Relaxed surfaces of Mn6Co5Ga (Cmmm)

Miller indices refer to the conventional cell with roughly a = 4.1 Å, b = 12.2 Å, c = 5.8 Å. A slab's termination, or an adsorbate's site, needn't be the most stable one. Unless it was free, the lattice is the bulk crystal's, which may come from another functional.

A (010) slab (10 Co, 2 Ga and 12 Mn atoms, net moment 52.8 μB), relaxed in RPBE with the first 8 atoms held:
24
Lattice="4.1186 0 0 0 5.8373 0 0 0 24.6017" pbc="T T F"
Mn 0 1.439 11.217
Mn 0 4.398 11.217
Co 2.059 0 11.275
Co 2.059 2.919 11.282
Co 0 0 13.32
Mn 2.059 1.408 13.32
Ga 0 2.919 13.32
Mn 2.059 4.429 13.32
Mn 0 1.396 7.114
Ga 2.059 2.919 7.075
Mn 0 4.441 7.114
Co 2.059 0 7.198
Co 0 0 9.184
Mn 2.059 1.436 9.242
Co 0 2.919 9.154
Mn 2.059 4.401 9.242
Co 2.059 2.919 15.343
Co 2.059 0 15.363
Mn 0 1.436 15.43
Mn 0 4.401 15.43
Co 0 0 17.419
Mn 2.059 1.466 17.398
Co 0 2.919 17.385
Mn 2.059 4.372 17.398

A (010) slab with H added as an adsorbate (20 Co, 4 Ga, 1 H and 24 Mn atoms, net moment 105.2 μB), relaxed in RPBE with the first 32 atoms held:
49
Lattice="4.1186 5.8373 0 -4.1186 5.8373 0 0 0 24.6017" pbc="T T F"
Co 0 0 5.933
Co 0 5.837 5.933
Co 0 2.919 5.967
Mn -2.059 4.372 5.954
Mn 2.059 4.372 5.954
Mn -2.059 7.303 5.954
Mn 2.059 7.303 5.954
Co 0 8.756 5.967
Mn 0 1.436 7.922
Mn 0 4.401 7.922
Mn 0 7.273 7.922
Mn 0 10.239 7.922
Co -2.059 2.919 8.009
Co 2.059 2.919 8.009
Co -2.059 5.837 7.989
Co 2.059 5.837 7.989
Co 0 0 10.032
Ga 0 2.919 10.032
Mn -2.059 4.429 10.032
Mn 2.059 4.429 10.032
Co 0 5.837 10.032
Mn -2.059 7.245 10.032
Mn 2.059 7.245 10.032
Ga 0 8.756 10.032
Mn 0 1.439 12.134
Co -2.059 2.919 12.07
Co 2.059 2.919 12.07
Mn 0 4.398 12.134
Co -2.059 5.837 12.076
Co 2.059 5.837 12.076
Mn 0 7.276 12.134
Mn 0 10.235 12.134
Mn -2.06 4.401 14.111
Mn 2.062 4.403 14.108
Mn -2.06 7.273 14.111
Mn 2.062 7.271 14.108
Co 0.004 2.928 14.205
Co -4.115 5.837 14.171
Co 0.002 5.837 14.163
Co 0.004 8.747 14.205
Co 2.082 5.837 16.147
Mn 0.011 1.399 16.226
Mn -0.002 4.453 16.249
Co -2.041 5.837 16.183
Mn -0.002 7.221 16.249
Mn 0.011 10.276 16.226
Ga 2.058 2.931 16.278
Ga 2.058 8.743 16.278
H -0.711 5.837 17.281

A (010) slab with H added as an adsorbate (20 Co, 4 Ga, 1 H and 24 Mn atoms, net moment 104.8 μB), relaxed in RPBE with the first 32 atoms held:
49
Lattice="4.1186 5.8373 0 -4.1186 5.8373 0 0 0 24.6017" pbc="T T F"
Ga -2.059 2.919 5.825
Ga 2.059 2.919 5.825
Mn 0 1.396 5.864
Mn 0 4.441 5.864
Co -2.059 5.837 5.948
Co 2.059 5.837 5.948
Mn 0 7.234 5.864
Mn 0 10.278 5.864
Co 0 0 7.934
Co 0 2.919 7.904
Co 0 5.837 7.934
Co 0 8.756 7.904
Mn -2.059 4.401 7.992
Mn 2.059 4.401 7.992
Mn -2.059 7.273 7.992
Mn 2.059 7.273 7.992
Mn 0 1.439 9.967
Co -2.059 2.919 10.032
Co 2.059 2.919 10.032
Mn 0 4.398 9.967
Co -2.059 5.837 10.025
Co 2.059 5.837 10.025
Mn 0 7.276 9.967
Mn 0 10.235 9.967
Co 0 0 12.07
Ga 0 2.919 12.07
Mn -2.059 4.429 12.07
Mn 2.059 4.429 12.07
Co 0 5.837 12.07
Mn -2.059 7.245 12.07
Mn 2.059 7.245 12.07
Ga 0 8.756 12.07
Co -2.055 2.927 14.102
Co -2.055 5.837 14.107
Co 2.064 5.837 14.123
Co -2.055 8.747 14.102
Mn 0.001 1.439 14.174
Mn 0.004 4.402 14.177
Mn 0.004 7.273 14.177
Mn 0.001 10.236 14.174
Co 0.001 2.926 16.112
Co 0.001 8.749 16.112
Mn -2.056 4.393 16.169
Mn 2.07 4.362 16.152
Co -4.084 5.837 16.162
Co 0.035 5.837 16.156
Mn -2.056 7.282 16.169
Mn 2.07 7.312 16.152
H -2.744 5.837 17.183

A (010) slab with H added as an adsorbate (20 Co, 4 Ga, 1 H and 24 Mn atoms, net moment 105.1 μB), relaxed in RPBE with the first 32 atoms held:
49
Lattice="4.1186 5.8373 0 -4.1186 5.8373 0 0 0 24.6017" pbc="T T F"
Ga -2.059 2.919 5.825
Ga 2.059 2.919 5.825
Mn 0 1.396 5.864
Mn 0 4.441 5.864
Co -2.059 5.837 5.948
Co 2.059 5.837 5.948
Mn 0 7.234 5.864
Mn 0 10.278 5.864
Co 0 0 7.934
Co 0 2.919 7.904
Co 0 5.837 7.934
Co 0 8.756 7.904
Mn -2.059 4.401 7.992
Mn 2.059 4.401 7.992
Mn -2.059 7.273 7.992
Mn 2.059 7.273 7.992
Mn 0 1.439 9.967
Co -2.059 2.919 10.032
Co 2.059 2.919 10.032
Mn 0 4.398 9.967
Co -2.059 5.837 10.025
Co 2.059 5.837 10.025
Mn 0 7.276 9.967
Mn 0 10.235 9.967
Co 0 0 12.07
Ga 0 2.919 12.07
Mn -2.059 4.429 12.07
Mn 2.059 4.429 12.07
Co 0 5.837 12.07
Mn -2.059 7.245 12.07
Mn 2.059 7.245 12.07
Ga 0 8.756 12.07
Co -2.057 5.836 14.118
Co 2.054 5.838 14.115
Co -2.058 8.754 14.097
Co 2.054 8.754 14.096
Mn 0 1.433 14.155
Mn -0.001 4.392 14.182
Mn 0.001 7.271 14.186
Mn -0.002 10.245 14.183
Co -0.002 8.773 16.127
Co -0.014 2.903 16.15
Mn -2.064 4.366 16.155
Mn 2.051 4.374 16.155
Co -0.001 5.821 16.157
Co 4.103 5.848 16.18
Mn -2.039 7.301 16.161
Mn 2.042 7.301 16.162
H -0.348 1.466 17.058

A (010) slab (20 Co, 4 Ga and 24 Mn atoms, net moment 105.6 μB), relaxed in RPBE with the first 32 atoms held:
48
Lattice="4.1186 5.8373 0 -4.1186 5.8373 0 0 0 24.6017" pbc="T T F"
Co 0 0 5.933
Co 0 5.837 5.933
Co 0 2.919 5.967
Mn -2.059 4.372 5.954
Mn 2.059 4.372 5.954
Mn -2.059 7.303 5.954
Mn 2.059 7.303 5.954
Co 0 8.756 5.967
Mn 0 1.436 7.922
Mn 0 4.401 7.922
Mn 0 7.273 7.922
Mn 0 10.239 7.922
Co -2.059 2.919 8.009
Co 2.059 2.919 8.009
Co -2.059 5.837 7.989
Co 2.059 5.837 7.989
Co 0 0 10.032
Ga 0 2.919 10.032
Mn -2.059 4.429 10.032
Mn 2.059 4.429 10.032
Co 0 5.837 10.032
Mn -2.059 7.245 10.032
Mn 2.059 7.245 10.032
Ga 0 8.756 10.032
Mn 0 1.439 12.134
Co -2.059 2.919 12.07
Co 2.059 2.919 12.07
Mn 0 4.398 12.134
Co -2.059 5.837 12.076
Co 2.059 5.837 12.076
Mn 0 7.276 12.134
Mn 0 10.235 12.134
Mn -2.059 4.401 14.111
Mn 2.06 4.401 14.111
Mn -2.059 7.273 14.111
Mn 2.06 7.273 14.111
Co 0 0 14.168
Co 0.001 2.919 14.199
Co 0.001 5.837 14.168
Co 0.001 8.756 14.199
Mn 0.001 1.396 16.237
Mn 0.001 4.442 16.237
Co -2.058 5.837 16.155
Co 2.061 5.837 16.155
Mn 0.001 7.233 16.237
Mn 0.001 10.278 16.237
Ga -2.058 2.919 16.28
Ga -2.058 8.756 16.28

A (010) slab with OH added as an adsorbate (20 Co, 4 Ga, 1 H, 24 Mn and 1 O atoms, net moment 104.8 μB), relaxed in RPBE with the first 32 atoms held:
50
Lattice="4.1186 5.8373 0 -4.1186 5.8373 0 0 0 24.6017" pbc="T T F"
Ga -2.059 2.919 5.825
Ga 2.059 2.919 5.825
Mn 0 1.396 5.864
Mn 0 4.441 5.864
Co -2.059 5.837 5.948
Co 2.059 5.837 5.948
Mn 0 7.234 5.864
Mn 0 10.278 5.864
Co 0 0 7.934
Co 0 2.919 7.904
Co 0 5.837 7.934
Co 0 8.756 7.904
Mn -2.059 4.401 7.992
Mn 2.059 4.401 7.992
Mn -2.059 7.273 7.992
Mn 2.059 7.273 7.992
Mn 0 1.439 9.967
Co -2.059 2.919 10.032
Co 2.059 2.919 10.032
Mn 0 4.398 9.967
Co -2.059 5.837 10.025
Co 2.059 5.837 10.025
Mn 0 7.276 9.967
Mn 0 10.235 9.967
Co 0 0 12.07
Ga 0 2.919 12.07
Mn -2.059 4.429 12.07
Mn 2.059 4.429 12.07
Co 0 5.837 12.07
Mn -2.059 7.245 12.07
Mn 2.059 7.245 12.07
Ga 0 8.756 12.07
Co -2.057 2.93 14.102
Co -2.058 5.837 14.124
Co 2.061 5.837 14.114
Co -2.057 8.745 14.102
Mn 0 1.433 14.176
Mn -0.001 4.404 14.169
Mn -0.001 7.27 14.169
Mn 0 10.241 14.176
Co -0.006 2.931 16.098
Mn 2.06 4.37 16.14
Co 0.029 5.837 16.146
Mn 2.06 7.304 16.14
Co -0.006 8.743 16.098
Mn -2.065 4.337 16.178
Co 4.103 5.837 16.175
Mn -2.065 7.338 16.178
O -2.439 5.837 17.527
H -2.571 5.837 18.488

A (010) slab with OH added as an adsorbate (20 Co, 4 Ga, 1 H, 24 Mn and 1 O atoms, net moment 104.8 μB), relaxed in RPBE with the first 32 atoms held:
50
Lattice="4.1186 5.8373 0 -4.1186 5.8373 0 0 0 24.6017" pbc="T T F"
Ga -2.059 2.919 5.825
Ga 2.059 2.919 5.825
Mn 0 1.396 5.864
Mn 0 4.441 5.864
Co -2.059 5.837 5.948
Co 2.059 5.837 5.948
Mn 0 7.234 5.864
Mn 0 10.278 5.864
Co 0 0 7.934
Co 0 2.919 7.904
Co 0 5.837 7.934
Co 0 8.756 7.904
Mn -2.059 4.401 7.992
Mn 2.059 4.401 7.992
Mn -2.059 7.273 7.992
Mn 2.059 7.273 7.992
Mn 0 1.439 9.967
Co -2.059 2.919 10.032
Co 2.059 2.919 10.032
Mn 0 4.398 9.967
Co -2.059 5.837 10.025
Co 2.059 5.837 10.025
Mn 0 7.276 9.967
Mn 0 10.235 9.967
Co 0 0 12.07
Ga 0 2.919 12.07
Mn -2.059 4.429 12.07
Mn 2.059 4.429 12.07
Co 0 5.837 12.07
Mn -2.059 7.245 12.07
Mn 2.059 7.245 12.07
Ga 0 8.756 12.07
Co -2.058 2.919 14.092
Co 2.06 2.919 14.105
Co -2.057 5.848 14.124
Co 2.061 5.827 14.124
Mn -0.002 1.439 14.175
Mn -0.002 4.398 14.175
Mn 0 7.274 14.168
Mn 0 10.238 14.168
Co -0.007 2.919 16.146
Mn -2.058 4.374 16.141
Co -0.005 5.849 16.14
Mn 2.061 7.301 16.141
Co 0.025 8.756 16.112
Co -0.005 11.663 16.14
Mn 2.056 4.411 16.174
Mn -2.063 7.263 16.174
O 1.695 2.919 17.516
H 1.561 2.919 18.477

A (010) slab with OH added as an adsorbate (20 Co, 4 Ga, 1 H, 24 Mn and 1 O atoms, net moment 105.2 μB), relaxed in RPBE with the first 32 atoms held:
50
Lattice="4.1186 5.8373 0 -4.1186 5.8373 0 0 0 24.6017" pbc="T T F"
Co 0 0 5.933
Co 0 5.837 5.933
Co 0 2.919 5.967
Mn -2.059 4.372 5.954
Mn 2.059 4.372 5.954
Mn -2.059 7.303 5.954
Mn 2.059 7.303 5.954
Co 0 8.756 5.967
Mn 0 1.436 7.922
Mn 0 4.401 7.922
Mn 0 7.273 7.922
Mn 0 10.239 7.922
Co -2.059 2.919 8.009
Co 2.059 2.919 8.009
Co -2.059 5.837 7.989
Co 2.059 5.837 7.989
Co 0 0 10.032
Ga 0 2.919 10.032
Mn -2.059 4.429 10.032
Mn 2.059 4.429 10.032
Co 0 5.837 10.032
Mn -2.059 7.245 10.032
Mn 2.059 7.245 10.032
Ga 0 8.756 10.032
Mn 0 1.439 12.134
Co -2.059 2.919 12.07
Co 2.059 2.919 12.07
Mn 0 4.398 12.134
Co -2.059 5.837 12.076
Co 2.059 5.837 12.076
Mn 0 7.276 12.134
Mn 0 10.235 12.134
Mn -2.061 4.406 14.112
Mn 2.06 4.405 14.098
Mn -2.061 7.269 14.112
Mn 2.06 7.269 14.098
Co 0.003 2.933 14.204
Co -4.114 5.837 14.156
Co -0.001 5.837 14.183
Co 0.003 8.741 14.204
Co 2.105 5.837 16.123
Mn 0.009 1.394 16.211
Co -2.079 5.837 16.18
Mn 0.009 10.281 16.211
Ga 2.058 2.939 16.254
Mn 0.001 4.399 16.271
Mn 0.001 7.275 16.271
Ga 2.058 8.736 16.254
O -0.462 5.837 17.641
H -0.628 5.838 18.596

A (010) slab with C added as an adsorbate (1 C, 20 Co, 4 Ga and 24 Mn atoms, net moment 113.6 μB), relaxed in r2SCAN with the first 24 atoms held:
49
Lattice="4.0987 5.8437 0 -4.0987 5.8437 0 0 0 24.5675" pbc="T T F"
Mn 0 1.411 5.93
Ga -2.049 2.922 5.899
Ga 2.049 2.922 5.899
Mn 0 4.432 5.93
Co -2.049 5.844 5.883
Co 2.049 5.844 5.883
Mn 0 7.255 5.93
Mn 0 10.276 5.93
Co 0 0 7.926
Co 0 2.922 7.904
Co 0 5.844 7.926
Co 0 8.766 7.904
Mn -2.049 4.415 8.001
Mn 2.049 4.415 8.001
Mn -2.049 7.272 8.001
Mn 2.049 7.272 8.001
Mn 0 1.423 9.918
Mn 0 4.42 9.918
Mn 0 7.267 9.918
Mn 0 10.264 9.918
Co -2.049 2.922 10.025
Co 2.049 2.922 10.025
Co -2.049 5.844 10.008
Co 2.049 5.844 10.008
Ga 0 2.935 12.033
Mn -2.041 4.484 12.044
Mn 2.041 4.484 12.044
Co -0.001 5.862 12.046
Mn -2.062 7.202 12.043
Mn 2.062 7.203 12.039
Ga 0.001 8.748 12.044
Co 0 11.67 12.036
Mn 0.005 1.402 14.103
Co -2.036 2.914 14.066
Co 2.035 2.924 14.073
Mn 0.001 4.467 14.145
Co -2.058 5.844 14.113
Co 2.058 5.852 14.109
Mn -0.008 7.264 14.216
Mn 0 10.235 14.153
Co -0.016 2.981 16.115
Mn -2.041 4.361 16.068
Mn 2.05 4.38 16.068
Mn -2.099 7.316 16.131
Mn 2.062 7.314 16.106
Co 0.001 5.839 16.199
Co 0.001 8.773 16.173
Co -0.018 11.625 16.153
C -0.198 1.477 17.013

A (010) slab (20 Co, 4 Ga and 24 Mn atoms, net moment 115.8 μB), relaxed in r2SCAN with the first 24 atoms held:
48
Lattice="4.0987 5.8437 0 -4.0987 5.8437 0 0 0 24.5675" pbc="T T F"
Mn 0 1.411 5.93
Ga -2.049 2.922 5.899
Ga 2.049 2.922 5.899
Mn 0 4.432 5.93
Co -2.049 5.844 5.883
Co 2.049 5.844 5.883
Mn 0 7.255 5.93
Mn 0 10.276 5.93
Co 0 0 7.926
Co 0 2.922 7.904
Co 0 5.844 7.926
Co 0 8.766 7.904
Mn -2.049 4.415 8.001
Mn 2.049 4.415 8.001
Mn -2.049 7.272 8.001
Mn 2.049 7.272 8.001
Mn 0 1.423 9.918
Mn 0 4.42 9.918
Mn 0 7.267 9.918
Mn 0 10.264 9.918
Co -2.049 2.922 10.025
Co 2.049 2.922 10.025
Co -2.049 5.844 10.008
Co 2.049 5.844 10.008
Mn -2.047 4.486 12.038
Mn 2.047 4.486 12.038
Co 0 5.847 12.047
Mn -2.053 7.201 12.038
Mn 2.052 7.201 12.038
Co 0 11.686 12.046
Ga 0 2.921 12.053
Ga 0 8.765 12.053
Co -2.05 2.922 14.049
Co 2.048 2.922 14.049
Co -2.051 5.844 14.094
Co 2.049 5.844 14.094
Mn -0.001 1.413 14.185
Mn -0.001 4.432 14.183
Mn -0.001 7.257 14.187
Mn -0.001 10.274 14.184
Mn -2.05 4.37 16.041
Mn 2.049 4.37 16.041
Mn -2.052 7.317 16.044
Mn 2.05 7.318 16.043
Co 0 2.926 16.176
Co -0.001 5.843 16.208
Co 4.097 5.841 16.208
Co -0.001 8.766 16.178

A (010) slab with CO added as an adsorbate (1 C, 20 Co, 4 Ga, 24 Mn and 1 O atoms, net moment 115.5 μB), relaxed in r2SCAN with the first 24 atoms held:
50
Lattice="4.0987 5.8437 0 -4.0987 5.8437 0 0 0 24.5675" pbc="T T F"
Co 0 0 5.861
Co 0 2.922 5.894
Co 0 5.844 5.861
Co 0 8.766 5.894
Mn -2.049 4.37 6.029
Mn 2.049 4.37 6.029
Mn -2.049 7.317 6.029
Mn 2.049 7.317 6.029
Mn 0 1.413 7.887
Mn 0 4.431 7.887
Mn 0 7.257 7.887
Mn 0 10.274 7.887
Co -2.049 2.922 8.021
Co 2.049 2.922 8.021
Co -2.049 5.844 7.975
Co 2.049 5.844 7.975
Co 0 0 10.025
Ga 0 2.922 10.025
Mn -2.049 4.485 10.025
Mn 2.049 4.485 10.025
Co 0 5.844 10.025
Mn -2.049 7.203 10.025
Mn 2.049 7.203 10.025
Ga 0 8.766 10.025
Co -2.048 2.92 12.049
Co 2.05 2.923 12.049
Mn -0.001 1.416 12.149
Mn 0 4.419 12.137
Co -2.049 5.844 12.066
Co 2.049 5.843 12.067
Mn 0 7.268 12.137
Mn -0.001 10.271 12.149
Mn -2.051 4.41 14.06
Mn 2.049 4.414 14.067
Co 0.001 5.843 14.137
Mn -2.051 7.277 14.061
Mn 2.049 7.272 14.067
Co 0.001 2.923 14.178
Co -4.092 5.844 14.179
Co 0.002 8.763 14.178
Mn 0.003 4.44 16.121
Mn 0.003 7.248 16.121
Mn -0.007 1.417 16.158
Ga 2.041 2.921 16.161
Co 1.998 5.843 16.22
Ga 2.042 8.767 16.16
Mn -0.008 10.267 16.157
Co -1.975 5.841 16.252
C -0.499 5.84 17.601
O -0.502 5.838 18.781

A (010) slab with CO added as an adsorbate (1 C, 20 Co, 4 Ga, 24 Mn and 1 O atoms, net moment 115.5 μB), relaxed in r2SCAN with the first 24 atoms held:
50
Lattice="4.0987 5.8437 0 -4.0987 5.8437 0 0 0 24.5675" pbc="T T F"
Co 0 0 5.861
Co 0 2.922 5.894
Co 0 5.844 5.861
Co 0 8.766 5.894
Mn -2.049 4.37 6.029
Mn 2.049 4.37 6.029
Mn -2.049 7.317 6.029
Mn 2.049 7.317 6.029
Mn 0 1.413 7.887
Mn 0 4.431 7.887
Mn 0 7.257 7.887
Mn 0 10.274 7.887
Co -2.049 2.922 8.021
Co 2.049 2.922 8.021
Co -2.049 5.844 7.975
Co 2.049 5.844 7.975
Co 0 0 10.025
Ga 0 2.922 10.025
Mn -2.049 4.485 10.025
Mn 2.049 4.485 10.025
Co 0 5.844 10.025
Mn -2.049 7.203 10.025
Mn 2.049 7.203 10.025
Ga 0 8.766 10.025
Mn 0 1.414 12.148
Co -2.05 2.922 12.051
Co 2.05 2.922 12.051
Mn 0 4.418 12.135
Co -2.048 5.844 12.069
Co 2.048 5.844 12.069
Mn 0 7.27 12.135
Mn 0 10.274 12.147
Mn -2.052 4.414 14.068
Mn 2.052 4.414 14.068
Co 0 5.845 14.13
Mn -2.052 7.275 14.068
Mn 2.052 7.275 14.068
Co 0 0 14.181
Co 0 2.917 14.179
Co 0 8.771 14.177
Mn 0 4.423 16.09
Mn 0 7.27 16.088
Mn 0 1.404 16.172
Ga -2.048 2.923 16.17
Ga 2.048 2.923 16.17
Mn 0 10.283 16.171
Co -1.954 5.846 16.251
Co 1.954 5.846 16.251
C 0 5.844 17.554
O 0 5.848 18.737

A (010) slab (20 Co, 4 Ga and 24 Mn atoms, net moment 115.9 μB), relaxed in r2SCAN with the first 24 atoms held:
48
Lattice="4.0987 5.8437 0 -4.0987 5.8437 0 0 0 24.5675" pbc="T T F"
Co 0 0 5.861
Co 0 2.922 5.894
Co 0 5.844 5.861
Co 0 8.766 5.894
Mn -2.049 4.37 6.029
Mn 2.049 4.37 6.029
Mn -2.049 7.317 6.029
Mn 2.049 7.317 6.029
Mn 0 1.413 7.887
Mn 0 4.431 7.887
Mn 0 7.257 7.887
Mn 0 10.274 7.887
Co -2.049 2.922 8.021
Co 2.049 2.922 8.021
Co -2.049 5.844 7.975
Co 2.049 5.844 7.975
Co 0 0 10.025
Ga 0 2.922 10.025
Mn -2.049 4.485 10.025
Mn 2.049 4.485 10.025
Co 0 5.844 10.025
Mn -2.049 7.203 10.025
Mn 2.049 7.203 10.025
Ga 0 8.766 10.025
Co -2.048 2.922 12.048
Co -2.048 8.765 12.048
Mn 0.001 1.419 12.146
Mn 0.001 4.422 12.141
Co -2.048 5.844 12.066
Co 2.05 5.843 12.066
Mn 0.001 7.265 12.141
Mn 0.001 10.268 12.146
Mn -2.044 4.413 14.068
Mn 2.049 4.413 14.069
Co 0.003 5.843 14.136
Mn -2.044 7.274 14.068
Mn 2.049 7.273 14.069
Co 0.001 2.916 14.165
Co -4.096 5.843 14.153
Co 0.002 8.771 14.165
Mn 0.005 1.415 16.144
Mn 0.005 4.431 16.13
Mn 0.005 7.255 16.13
Mn 0.006 10.271 16.143
Ga -2.043 2.921 16.175
Co -2.017 5.843 16.2
Co 2.027 5.843 16.199
Ga -2.043 8.765 16.175
